Relaxed structures from a DFT study of an adlayer of NO on Ni/Si-terminated NiSi(111)

They can include metastable forms and reference structures, such as a clean host or a free molecule. Learned potentials proposed many of the starting structures, and made any amorphous part.

A slab (N12Ni42O12Si48), relaxed in rev-vdW-DF2 with the first 51 atoms held:
114
Lattice="12.2077 0 0 -3.6401 9.4845 0 0 0 25" pbc="T T F"
Si 10.925 0.632 6
Si 5.643 3.794 6
Si 0.36 6.955 6
Ni 10.224 2.833 6.214
Ni 4.942 5.995 6.214
Ni -0.341 9.156 6.214
Si 5.426 0.475 6.349
Si 0.144 3.637 6.349
Si 7.069 6.798 6.349
Si 1.746 1.488 6.425
Si 8.671 4.65 6.425
Si 3.389 7.811 6.425
Ni 3.874 2.291 6.56
Ni -1.409 5.453 6.56
Ni 5.516 8.614 6.56
Si 8.455 1.331 6.774
Si 3.172 4.492 6.774
Si -2.11 7.654 6.774
Ni 6.365 2.25 7.511
Ni 1.083 5.412 7.511
Ni 8.008 8.573 7.511
Ni -0.119 1.743 7.78
Ni 6.806 4.905 7.78
Ni 1.523 8.066 7.78
Si 9.998 2.662 8.517
Si 4.716 5.824 8.517
Si -0.567 8.985 8.517
Ni 2.372 1.702 8.731
Ni 9.297 4.863 8.731
Ni 4.015 8.025 8.731
Si 6.102 0.357 8.942
Si 4.499 2.505 8.866
Si 0.82 3.518 8.942
Si -0.783 5.667 8.866
Si 7.745 6.68 8.942
Si 6.142 8.828 8.866
Ni 8.229 1.16 9.077
Ni 2.947 4.321 9.077
Ni -2.336 7.483 9.077
Si 0.603 0.2 9.291
Si 7.528 3.361 9.291
Si 2.246 6.522 9.291
Ni 10.721 1.119 10.028
Ni 5.438 4.28 10.028
Ni 0.156 7.441 10.028
Ni 4.236 0.612 10.296
Ni -1.046 3.773 10.296
Ni 5.879 6.934 10.296
Si 2.147 1.531 11.033
Si 9.072 4.692 11.033
Si 3.789 7.854 11.033
Ni 1.401 3.719 11.194
Ni 8.329 6.862 11.304
Si 8.833 1.335 11.382
Si 5.118 2.421 11.367
Si 3.533 4.558 11.373
Si -1.72 7.7 11.392
Ni 0.406 0.009 11.526
Ni 6.619 0.565 11.499
Si -0.051 5.516 11.525
Ni 2.026 6.369 11.547
Ni 7.276 3.182 11.586
Si 6.867 8.69 11.582
Si 1.265 8.525 11.801
Si -0.283 2.207 11.891
Si 6.454 5.395 11.885
Ni -0.687 9.446 12.519
Ni 9.779 3.125 12.585
Ni 4.413 6.303 12.625
Ni 3.239 2.665 12.673
Ni -1.926 5.79 12.743
Ni 4.911 8.914 12.743
Si 8.225 6.226 13.51
Ni 5.555 2.289 13.591
Si 7.649 3.166 13.808
Si 1.946 6.601 13.762
Si 6.609 0.216 13.936
Si 9.447 1.232 13.872
Si -1.285 7.747 13.903
Si 3.885 4.4 13.986
Ni -0.602 1.919 14.131
Si 1.479 2.779 14.095
Ni 6.012 5.417 14.305
Si 3.692 1.059 14.393
Ni -0.2 5.854 14.545
Ni 6.785 8.903 14.462
Si 10.257 4.349 14.571
N 7.849 4.785 14.553
Si 4.949 7.579 14.608
N 2.501 5.202 14.748
O 8.265 7.473 14.684
N 2.434 8.098 14.677
O 1.27 4.359 14.807
N 8.219 1.906 14.933
N -2.686 8.242 14.875
N 5.082 3.407 15.125
N 2.355 1.799 15.293
Si 0.418 0.366 15.404
O 7.279 0.896 15.374
Ni 0.607 7.947 15.473
N -1.077 3.031 15.572
O 8.888 4.69 15.585
O 3.543 7.697 15.572
N 5.692 6.368 15.84
N 4.219 0.109 16.137
N 7.382 9.389 16.204
O 1.625 1.035 16.344
O 5.22 3.35 16.332
N 0.057 6.429 16.307
O -0.932 2.967 16.776
O 6.199 6.296 16.925
O 4.508 0.693 17.134
O 10.453 0.375 17.166
O 0.4 5.864 17.286

A slab (N12Ni42O12Si48), relaxed in rev-vdW-DF2 with the first 51 atoms held:
114
Lattice="12.2077 0 0 -3.6401 9.4845 0 0 0 25" pbc="T T F"
Si 10.925 0.632 6
Si 5.643 3.794 6
Si 0.36 6.955 6
Ni 10.224 2.833 6.214
Ni 4.942 5.995 6.214
Ni -0.341 9.156 6.214
Si 5.426 0.475 6.349
Si 0.144 3.637 6.349
Si 7.069 6.798 6.349
Si 1.746 1.488 6.425
Si 8.671 4.65 6.425
Si 3.389 7.811 6.425
Ni 3.874 2.291 6.56
Ni -1.409 5.453 6.56
Ni 5.516 8.614 6.56
Si 8.455 1.331 6.774
Si 3.172 4.492 6.774
Si -2.11 7.654 6.774
Ni 6.365 2.25 7.511
Ni 1.083 5.412 7.511
Ni 8.008 8.573 7.511
Ni -0.119 1.743 7.78
Ni 6.806 4.905 7.78
Ni 1.523 8.066 7.78
Si 9.998 2.662 8.517
Si 4.716 5.824 8.517
Si -0.567 8.985 8.517
Ni 2.372 1.702 8.731
Ni 9.297 4.863 8.731
Ni 4.015 8.025 8.731
Si 6.102 0.357 8.942
Si 4.499 2.505 8.866
Si 0.82 3.518 8.942
Si -0.783 5.667 8.866
Si 7.745 6.68 8.942
Si 6.142 8.828 8.866
Ni 8.229 1.16 9.077
Ni 2.947 4.321 9.077
Ni -2.336 7.483 9.077
Si 0.603 0.2 9.291
Si 7.528 3.361 9.291
Si 2.246 6.522 9.291
Ni 10.721 1.119 10.028
Ni 5.438 4.28 10.028
Ni 0.156 7.441 10.028
Ni 4.236 0.612 10.296
Ni -1.046 3.773 10.296
Ni 5.879 6.934 10.296
Si 2.147 1.531 11.033
Si 9.072 4.692 11.033
Si 3.789 7.854 11.033
Ni 1.403 3.712 11.217
Ni 8.325 6.849 11.319
Si 8.838 1.332 11.392
Si 5.129 2.411 11.366
Si 3.535 4.544 11.387
Si -1.725 7.626 11.42
Ni 6.632 0.556 11.541
Si -0.055 5.516 11.494
Si 6.862 8.692 11.499
Ni -3.228 9.473 11.504
Ni 7.277 3.177 11.593
Ni 2.025 6.362 11.582
Si 1.275 8.512 11.804
Si -0.301 2.188 11.886
Si 6.483 5.393 11.891
Ni -0.727 9.383 12.362
Ni 9.775 3.136 12.589
Ni 4.461 6.3 12.606
Ni 3.241 2.612 12.681
Ni -1.878 5.782 12.8
Ni 4.986 8.912 12.802
Si 8.268 6.28 13.545
Ni 5.514 2.181 13.593
Si 7.585 3.191 13.813
Si 1.857 6.607 13.834
Si 9.43 1.256 13.877
Si 6.636 0.172 13.96
Si 1.462 2.793 14.038
Si 3.912 4.429 13.95
Si -1.163 7.77 13.983
Ni -0.649 1.953 14.13
Si 3.699 0.744 14.312
Ni 6.036 5.455 14.329
Si 10.245 4.356 14.591
N 7.846 4.81 14.552
Si 4.958 7.559 14.602
N 2.529 5.199 14.738
O 8.291 7.578 14.675
N 2.446 8.087 14.699
Ni -0.19 5.891 14.795
N 8.188 1.937 14.923
O 1.339 4.303 14.878
N -2.613 8.265 14.892
Ni 6.844 9.094 14.865
N 2.23 1.502 15.106
N 4.97 3.291 15.069
Si 0.616 0.466 15.165
O 7.263 0.915 15.388
Ni 0.637 8.325 15.493
N -1.119 3.048 15.589
O 8.867 4.697 15.595
O 3.568 7.665 15.583
N 5.757 6.432 15.859
O 4.892 3.131 16.276
O 1.509 1.081 16.44
N -0.315 5.846 16.563
N 6.468 9.244 16.554
O -1.035 2.916 16.799
O 6.353 6.522 16.908
N 0.323 8.731 17.097
O 9.632 0.476 17.326
O 0.233 5.277 17.415
O 0.027 9.357 18.022

A slab (N12Ni42O12Si48), relaxed in rev-vdW-DF2 with the first 51 atoms held:
114
Lattice="12.2077 0 0 -3.6401 9.4845 0 0 0 25" pbc="T T F"
Si 10.925 0.632 6
Si 5.643 3.794 6
Si 0.36 6.955 6
Ni 10.224 2.833 6.214
Ni 4.942 5.995 6.214
Ni -0.341 9.156 6.214
Si 5.426 0.475 6.349
Si 0.144 3.637 6.349
Si 7.069 6.798 6.349
Si 1.746 1.488 6.425
Si 8.671 4.65 6.425
Si 3.389 7.811 6.425
Ni 3.874 2.291 6.56
Ni -1.409 5.453 6.56
Ni 5.516 8.614 6.56
Si 8.455 1.331 6.774
Si 3.172 4.492 6.774
Si -2.11 7.654 6.774
Ni 6.365 2.25 7.511
Ni 1.083 5.412 7.511
Ni 8.008 8.573 7.511
Ni -0.119 1.743 7.78
Ni 6.806 4.905 7.78
Ni 1.523 8.066 7.78
Si 9.998 2.662 8.517
Si 4.716 5.824 8.517
Si -0.567 8.985 8.517
Ni 2.372 1.702 8.731
Ni 9.297 4.863 8.731
Ni 4.015 8.025 8.731
Si 6.102 0.357 8.942
Si 4.499 2.505 8.866
Si 0.82 3.518 8.942
Si -0.783 5.667 8.866
Si 7.745 6.68 8.942
Si 6.142 8.828 8.866
Ni 8.229 1.16 9.077
Ni 2.947 4.321 9.077
Ni -2.336 7.483 9.077
Si 0.603 0.2 9.291
Si 7.528 3.361 9.291
Si 2.246 6.522 9.291
Ni 10.721 1.119 10.028
Ni 5.438 4.28 10.028
Ni 0.156 7.441 10.028
Ni 4.236 0.612 10.296
Ni -1.046 3.773 10.296
Ni 5.879 6.934 10.296
Si 2.147 1.531 11.033
Si 9.072 4.692 11.033
Si 3.789 7.854 11.033
Ni 1.397 3.723 11.198
Ni 8.316 6.856 11.289
Si 8.844 1.339 11.399
Si 5.112 2.421 11.366
Si 3.535 4.586 11.367
Si -1.731 7.658 11.391
Ni 0.412 -0.001 11.518
Ni 6.63 0.555 11.523
Si -0.065 5.52 11.516
Ni 2.019 6.371 11.55
Si 6.862 8.696 11.477
Ni 7.274 3.182 11.584
Si 1.244 8.525 11.825
Si -0.277 2.201 11.894
Si 6.446 5.391 11.89
Ni -0.747 9.401 12.488
Ni 9.806 3.144 12.599
Ni 4.43 6.33 12.629
Ni 3.22 2.701 12.665
Ni -1.948 5.769 12.751
Ni 5.008 8.919 12.799
Si 8.174 6.26 13.503
Ni 5.56 2.45 13.591
Si 7.681 3.218 13.799
Si 1.887 6.657 13.762
Si 6.596 0.298 13.903
Si 9.471 1.248 13.874
Si -1.415 7.646 13.913
Si 3.846 4.448 13.986
Si 1.503 2.803 14.149
Ni -0.593 1.938 14.156
Si 3.707 1.14 14.268
Ni 5.982 5.362 14.321
Si 10.249 4.395 14.595
N 7.849 4.824 14.562
Si 4.884 7.555 14.623
O 8.111 7.558 14.638
N 2.485 8.171 14.567
N 2.471 5.261 14.745
Ni -0.205 5.906 14.682
Ni 0.513 8.455 14.708
O 1.264 4.389 14.844
N 8.226 1.954 14.909
N -2.774 8.183 14.911
Ni 6.767 9.09 15.018
Si 0.49 0.375 15.226
N 5.013 3.457 15.155
O 7.263 0.955 15.347
N 2.425 1.798 15.321
N -1.112 3.074 15.583
O 8.884 4.756 15.6
O 3.477 7.761 15.577
N 5.674 6.405 15.81
O 1.703 0.9 16.261
O 5.138 3.377 16.364
N -0.23 6.147 16.493
N 0.252 8.321 16.523
N 6.266 9.365 16.633
O -1.039 2.961 16.795
O 6.21 6.397 16.898
O 0.366 5.59 17.328
O 9.46 0.605 17.412
O 0.96 8.63 17.394

A slab (N12Ni42O12Si48), relaxed in rev-vdW-DF2 with the first 51 atoms held:
114
Lattice="12.2077 0 0 -3.6401 9.4845 0 0 0 25" pbc="T T F"
Si 10.925 0.632 6
Si 5.643 3.794 6
Si 0.36 6.955 6
Ni 10.224 2.833 6.214
Ni 4.942 5.995 6.214
Ni -0.341 9.156 6.214
Si 5.426 0.475 6.349
Si 0.144 3.637 6.349
Si 7.069 6.798 6.349
Si 1.746 1.488 6.425
Si 8.671 4.65 6.425
Si 3.389 7.811 6.425
Ni 3.874 2.291 6.56
Ni -1.409 5.453 6.56
Ni 5.516 8.614 6.56
Si 8.455 1.331 6.774
Si 3.172 4.492 6.774
Si -2.11 7.654 6.774
Ni 6.365 2.25 7.511
Ni 1.083 5.412 7.511
Ni 8.008 8.573 7.511
Ni -0.119 1.743 7.78
Ni 6.806 4.905 7.78
Ni 1.523 8.066 7.78
Si 9.998 2.662 8.517
Si 4.716 5.824 8.517
Si -0.567 8.985 8.517
Ni 2.372 1.702 8.731
Ni 9.297 4.863 8.731
Ni 4.015 8.025 8.731
Si 6.102 0.357 8.942
Si 4.499 2.505 8.866
Si 0.82 3.518 8.942
Si -0.783 5.667 8.866
Si 7.745 6.68 8.942
Si 6.142 8.828 8.866
Ni 8.229 1.16 9.077
Ni 2.947 4.321 9.077
Ni -2.336 7.483 9.077
Si 0.603 0.2 9.291
Si 7.528 3.361 9.291
Si 2.246 6.522 9.291
Ni 10.721 1.119 10.028
Ni 5.438 4.28 10.028
Ni 0.156 7.441 10.028
Ni 4.236 0.612 10.296
Ni -1.046 3.773 10.296
Ni 5.879 6.934 10.296
Si 2.147 1.531 11.033
Si 9.072 4.692 11.033
Si 3.789 7.854 11.033
Ni 6.714 0.517 11.245
Si 5.354 2.421 11.315
Si -0.049 5.531 11.266
Si 8.819 1.302 11.414
Si 3.566 4.521 11.367
Ni 8.28 6.876 11.424
Si -1.734 7.614 11.36
Si 6.741 8.737 11.386
Ni 2.075 6.281 11.488
Ni 1.394 3.699 11.616
Ni -3.235 9.425 11.649
Ni 7.402 3.219 11.764
Si -0.284 2.152 11.943
Si 6.564 5.367 11.872
Si 1.401 8.521 12.038
Ni -0.698 9.381 12.284
Ni 3.477 2.537 12.548
Ni 9.887 3.049 12.52
Ni 4.411 6.274 12.541
Ni -1.896 5.707 12.556
Ni 4.774 8.841 13.063
Ni 5.34 1.144 13.21
Ni 0.467 5.612 13.386
Ni 7.356 8.344 13.422
N 1.438 7.434 13.535
Si 9.3 1.333 13.85
Si 4.499 4.275 13.788
Si 8.576 6.315 13.943
Si 1.774 3.52 13.995
Ni 6.242 6.073 14.05
Si -2.626 9.073 14.002
Si 7.646 3.622 14.176
Si -1.312 4.332 14.228
Si 2.982 6.914 14.232
N -0.865 8.887 14.229
Ni -0.575 2.046 14.274
Si 3.537 0.988 14.352
Si 6.801 0.232 14.549
N 10.648 0.392 14.524
Si -0.037 7.394 14.598
N 3.096 4.343 14.83
O 9.089 7.676 14.81
O 2.109 1.848 14.949
N 5.955 3.868 14.877
N 0.836 1.066 14.957
N 8.255 2.162 14.97
N 0.263 3.775 15.027
N 8.562 4.914 15.014
Si 5.531 8.206 15.226
O 2.771 5.656 15.342
O 9.87 4.539 15.544
N 2.94 8.206 15.547
O 7.357 1.317 15.719
N 6.212 6.535 15.772
O 6.573 9.379 15.859
O 5.808 3.734 16.122
O 0.204 7.217 16.148
O 0.373 3.776 16.299
O 4.212 8.054 16.275
O 6.347 6.026 16.852
Ni 1.536 8.303 16.905
N 1.706 9.361 18.132
O 5.563 0.849 18.718

A slab (N15Ni42O15Si48), relaxed in rev-vdW-DF2 with the first 51 atoms held:
120
Lattice="12.2077 0 0 -3.6401 9.4845 0 0 0 25" pbc="T T F"
Si 10.925 0.632 6
Si 5.643 3.794 6
Si 0.36 6.955 6
Ni 10.224 2.833 6.214
Ni 4.942 5.995 6.214
Ni -0.341 9.156 6.214
Si 5.426 0.475 6.349
Si 0.144 3.637 6.349
Si 7.069 6.798 6.349
Si 1.746 1.488 6.425
Si 8.671 4.65 6.425
Si 3.389 7.811 6.425
Ni 3.874 2.291 6.56
Ni -1.409 5.453 6.56
Ni 5.516 8.614 6.56
Si 8.455 1.331 6.774
Si 3.172 4.492 6.774
Si -2.11 7.654 6.774
Ni 6.365 2.25 7.511
Ni 1.083 5.412 7.511
Ni 8.008 8.573 7.511
Ni -0.119 1.743 7.78
Ni 6.806 4.905 7.78
Ni 1.523 8.066 7.78
Si 9.998 2.662 8.517
Si 4.716 5.824 8.517
Si -0.567 8.985 8.517
Ni 2.372 1.702 8.731
Ni 9.297 4.863 8.731
Ni 4.015 8.025 8.731
Si 6.102 0.357 8.942
Si 4.499 2.505 8.866
Si 0.82 3.518 8.942
Si -0.783 5.667 8.866
Si 7.745 6.68 8.942
Si 6.142 8.828 8.866
Ni 8.229 1.16 9.077
Ni 2.947 4.321 9.077
Ni -2.336 7.483 9.077
Si 0.603 0.2 9.291
Si 7.528 3.361 9.291
Si 2.246 6.522 9.291
Ni 10.721 1.119 10.028
Ni 5.438 4.28 10.028
Ni 0.156 7.441 10.028
Ni 4.236 0.612 10.296
Ni -1.046 3.773 10.296
Ni 5.879 6.934 10.296
Si 2.147 1.531 11.033
Si 9.072 4.692 11.033
Si 3.789 7.854 11.033
Ni 6.686 0.543 11.34
Ni 1.404 3.705 11.339
Ni 8.328 6.866 11.34
Si 8.803 1.215 11.374
Si 3.521 4.377 11.374
Si -1.762 7.538 11.374
Ni 0.365 0.05 11.616
Si 5.202 2.347 11.604
Ni 7.29 3.211 11.616
Si -0.081 5.508 11.604
Ni 2.008 6.373 11.616
Si 6.844 8.669 11.605
Si -0.363 2.216 11.863
Si 6.562 5.378 11.863
Si 1.28 8.54 11.862
Ni 9.74 2.978 12.258
Ni 4.458 6.141 12.259
Ni -0.825 9.301 12.258
Ni 3.308 2.478 12.852
Ni -1.975 5.641 12.851
Ni 4.95 8.801 12.851
Si 1.191 3.475 13.649
Si 6.475 0.314 13.65
Si 8.117 6.636 13.651
Si 0.842 0.436 13.79
Si 7.77 3.597 13.789
Si 2.481 6.761 13.79
Si 9.591 1.301 13.926
Si 4.305 4.466 13.926
Si -0.973 7.627 13.927
Ni -0.931 2.944 14.064
Ni 5.995 6.104 14.065
Ni 0.711 9.273 14.062
N 1.87 1.88 14.21
N 8.798 5.042 14.208
N 3.513 8.203 14.209
Ni 5.134 2.362 14.535
Ni -0.151 5.516 14.531
Ni 6.776 8.678 14.534
N 8.282 2.169 14.76
N 2.995 5.333 14.759
N -2.284 8.493 14.76
N 11.572 1.03 14.892
O 7.004 1.386 14.882
N 6.295 4.194 14.894
O 1.72 4.547 14.881
N 1.005 7.359 14.892
O 8.648 7.707 14.883
O 2.214 1.865 15.623
O 9.141 5.026 15.622
O 3.857 8.186 15.622
Si 3.557 0.883 15.794
Si 10.482 4.04 15.794
Si 5.197 7.2 15.794
O -0.403 1.181 16.118
O 6.53 4.344 16.12
O 1.237 7.51 16.118
N 4.785 2.171 16.4
N -0.496 5.328 16.397
N 6.427 8.487 16.398
O 5.529 2.126 17.336
O 0.247 5.285 17.333
O 7.17 8.442 17.334
N 3.462 0.349 17.554
N 10.385 3.513 17.556
N 5.098 6.671 17.555
O 4.376 0.303 18.314
O -0.909 3.467 18.317
O 6.011 6.624 18.317

A slab (N15Ni42O15Si48), relaxed in rev-vdW-DF2 with the first 51 atoms held:
120
Lattice="12.2077 0 0 -3.6401 9.4845 0 0 0 25" pbc="T T F"
Si 10.925 0.632 6
Si 5.643 3.794 6
Si 0.36 6.955 6
Ni 10.224 2.833 6.214
Ni 4.942 5.995 6.214
Ni -0.341 9.156 6.214
Si 5.426 0.475 6.349
Si 0.144 3.637 6.349
Si 7.069 6.798 6.349
Si 1.746 1.488 6.425
Si 8.671 4.65 6.425
Si 3.389 7.811 6.425
Ni 3.874 2.291 6.56
Ni -1.409 5.453 6.56
Ni 5.516 8.614 6.56
Si 8.455 1.331 6.774
Si 3.172 4.492 6.774
Si -2.11 7.654 6.774
Ni 6.365 2.25 7.511
Ni 1.083 5.412 7.511
Ni 8.008 8.573 7.511
Ni -0.119 1.743 7.78
Ni 6.806 4.905 7.78
Ni 1.523 8.066 7.78
Si 9.998 2.662 8.517
Si 4.716 5.824 8.517
Si -0.567 8.985 8.517
Ni 2.372 1.702 8.731
Ni 9.297 4.863 8.731
Ni 4.015 8.025 8.731
Si 6.102 0.357 8.942
Si 4.499 2.505 8.866
Si 0.82 3.518 8.942
Si -0.783 5.667 8.866
Si 7.745 6.68 8.942
Si 6.142 8.828 8.866
Ni 8.229 1.16 9.077
Ni 2.947 4.321 9.077
Ni -2.336 7.483 9.077
Si 0.603 0.2 9.291
Si 7.528 3.361 9.291
Si 2.246 6.522 9.291
Ni 10.721 1.119 10.028
Ni 5.438 4.28 10.028
Ni 0.156 7.441 10.028
Ni 4.236 0.612 10.296
Ni -1.046 3.773 10.296
Ni 5.879 6.934 10.296
Si 2.147 1.531 11.033
Si 9.072 4.692 11.033
Si 3.789 7.854 11.033
Ni 6.702 0.567 11.187
Si -1.724 7.687 11.344
Si 8.794 1.331 11.356
Si 5.239 2.379 11.45
Si 3.573 4.567 11.39
Si -0.032 5.55 11.385
Ni 8.359 6.886 11.439
Si 6.84 8.7 11.427
Ni 1.449 3.742 11.452
Ni 0.407 0.02 11.681
Ni 7.317 3.205 11.714
Ni 2.057 6.376 11.684
Si -0.313 2.226 11.79
Si 6.544 5.407 11.813
Si 1.393 8.585 11.782
Ni 9.822 3.061 12.477
Ni -0.691 9.405 12.504
Ni 4.523 6.299 12.617
Ni 3.38 2.484 12.706
Ni -1.882 5.6 12.673
Ni 4.979 8.795 12.732
Si 9.638 1.113 13.683
Ni 0.483 5.624 13.678
Si -0.892 7.404 13.703
Ni 7.399 8.873 13.68
Ni 5.712 2.61 13.773
Si 1.425 3.161 13.814
Si 4.303 4.332 13.797
Si 8.368 6.288 13.761
Si 0.995 0.021 14.034
N 2.286 1.359 14.017
Si 7.934 3.161 14.036
Ni 1.118 8.303 13.982
Ni -0.58 2.098 14.058
N 9.196 4.547 14.062
Ni 6.387 5.188 14.076
N 4.05 7.465 14.353
Si 2.485 6.378 14.492
N -2.081 7.993 14.843
Si 3.179 9.056 14.795
N 8.539 1.706 14.88
N 3.133 4.79 15.023
O 9.065 7.051 15.146
O 2.123 3.787 15.267
Si 4.227 0.429 15.371
N 0.17 0.989 15.374
O 2.742 1.201 15.409
N 5.19 2.02 15.431
N 7.038 4.012 15.403
N -0.083 5.263 15.427
N 6.84 8.52 15.411
Si -1.072 3.68 15.472
O 9.655 4.458 15.46
O 7.686 0.816 15.561
Si 6.273 6.783 15.555
O 4.654 7.121 15.692
N 1.706 7.461 15.676
O 2.568 8.464 16.291
O -0.203 5.935 16.44
O 6.541 9.244 16.368
O 5.009 2.584 16.509
O -0.023 0.895 16.562
O 6.861 3.852 16.587
N 4.304 0.047 17.304
N -1.115 3.276 17.372
N 6.765 6.645 17.415
O 0.093 8.585 17.699
O 7.797 6.234 17.819
O -0.282 3.681 18.11

A slab (N15Ni42O15Si48), relaxed in rev-vdW-DF2 with the first 51 atoms held:
120
Lattice="12.2077 0 0 -3.6401 9.4845 0 0 0 25" pbc="T T F"
Si 10.925 0.632 6
Si 5.643 3.794 6
Si 0.36 6.955 6
Ni 10.224 2.833 6.214
Ni 4.942 5.995 6.214
Ni -0.341 9.156 6.214
Si 5.426 0.475 6.349
Si 0.144 3.637 6.349
Si 7.069 6.798 6.349
Si 1.746 1.488 6.425
Si 8.671 4.65 6.425
Si 3.389 7.811 6.425
Ni 3.874 2.291 6.56
Ni -1.409 5.453 6.56
Ni 5.516 8.614 6.56
Si 8.455 1.331 6.774
Si 3.172 4.492 6.774
Si -2.11 7.654 6.774
Ni 6.365 2.25 7.511
Ni 1.083 5.412 7.511
Ni 8.008 8.573 7.511
Ni -0.119 1.743 7.78
Ni 6.806 4.905 7.78
Ni 1.523 8.066 7.78
Si 9.998 2.662 8.517
Si 4.716 5.824 8.517
Si -0.567 8.985 8.517
Ni 2.372 1.702 8.731
Ni 9.297 4.863 8.731
Ni 4.015 8.025 8.731
Si 6.102 0.357 8.942
Si 4.499 2.505 8.866
Si 0.82 3.518 8.942
Si -0.783 5.667 8.866
Si 7.745 6.68 8.942
Si 6.142 8.828 8.866
Ni 8.229 1.16 9.077
Ni 2.947 4.321 9.077
Ni -2.336 7.483 9.077
Si 0.603 0.2 9.291
Si 7.528 3.361 9.291
Si 2.246 6.522 9.291
Ni 10.721 1.119 10.028
Ni 5.438 4.28 10.028
Ni 0.156 7.441 10.028
Ni 4.236 0.612 10.296
Ni -1.046 3.773 10.296
Ni 5.879 6.934 10.296
Si 2.147 1.531 11.033
Si 9.072 4.692 11.033
Si 3.789 7.854 11.033
Ni 6.628 0.557 11.399
Si 8.782 1.219 11.373
Ni 1.327 3.686 11.419
Si 3.472 4.372 11.364
Ni 8.319 6.87 11.392
Si -1.754 7.579 11.364
Si -0.097 5.522 11.486
Ni 2.003 6.315 11.48
Si 6.872 8.68 11.483
Ni 0.417 0.015 11.565
Si 5.194 2.385 11.566
Ni 7.305 3.225 11.639
Si -0.358 2.151 11.9
Si 6.525 5.382 11.911
Si 1.279 8.509 11.892
Ni 4.387 6.155 12.332
Ni 9.797 2.95 12.368
Ni -0.757 9.321 12.364
Ni 3.317 2.54 12.808
Ni -1.919 5.658 12.797
Ni 5.102 8.693 12.864
Si 2.646 7.073 13.499
Si 6.209 0.427 13.683
Si 1.04 0.463 13.705
Si 0.584 3.691 13.674
Si 8.006 6.527 13.682
Si 9.306 1.147 13.837
Si 7.864 3.587 13.793
Si 3.922 4.628 13.924
Si -1.139 7.563 13.88
N 8.964 5.008 14.117
N 3.597 8.488 14.123
Ni 5.927 5.815 14.179
N 2.139 1.786 14.312
Ni 11.311 1.971 14.301
Ni 5.298 3.013 14.414
Ni 0.708 8.829 14.406
Ni 0.124 5.692 14.465
N 8.103 2.082 14.705
N -2.47 8.433 14.654
N 1.974 6.16 14.812
O 8.444 7.74 14.805
O 6.695 1.553 14.886
O 1.526 2.962 14.924
Si 3.697 1.379 15.022
N 6.646 4.32 15.123
Ni 6.887 9.193 15.07
O 2.881 5.108 15.18
Si -1.32 3.962 15.416
O 9.463 4.858 15.472
O 3.891 8.27 15.524
Si 5.261 7.278 15.689
N 11.763 0.937 15.753
N 1.181 8.282 15.982
N 4.238 2.972 16.213
O 6.915 4.248 16.331
N -0.156 5.241 16.281
N 3.11 0.878 16.736
N 6.355 8.416 16.664
O 0.153 0.947 16.783
N 10.709 3.215 17.134
O 1.39 8.278 17.117
O 4.839 2.849 17.233
O 0.601 5.02 17.185
N 4.805 6.63 17.385
O 3.72 0.832 17.75
O 6.853 8.326 17.76
O -0.594 2.996 17.869
O 5.469 6.568 18.36
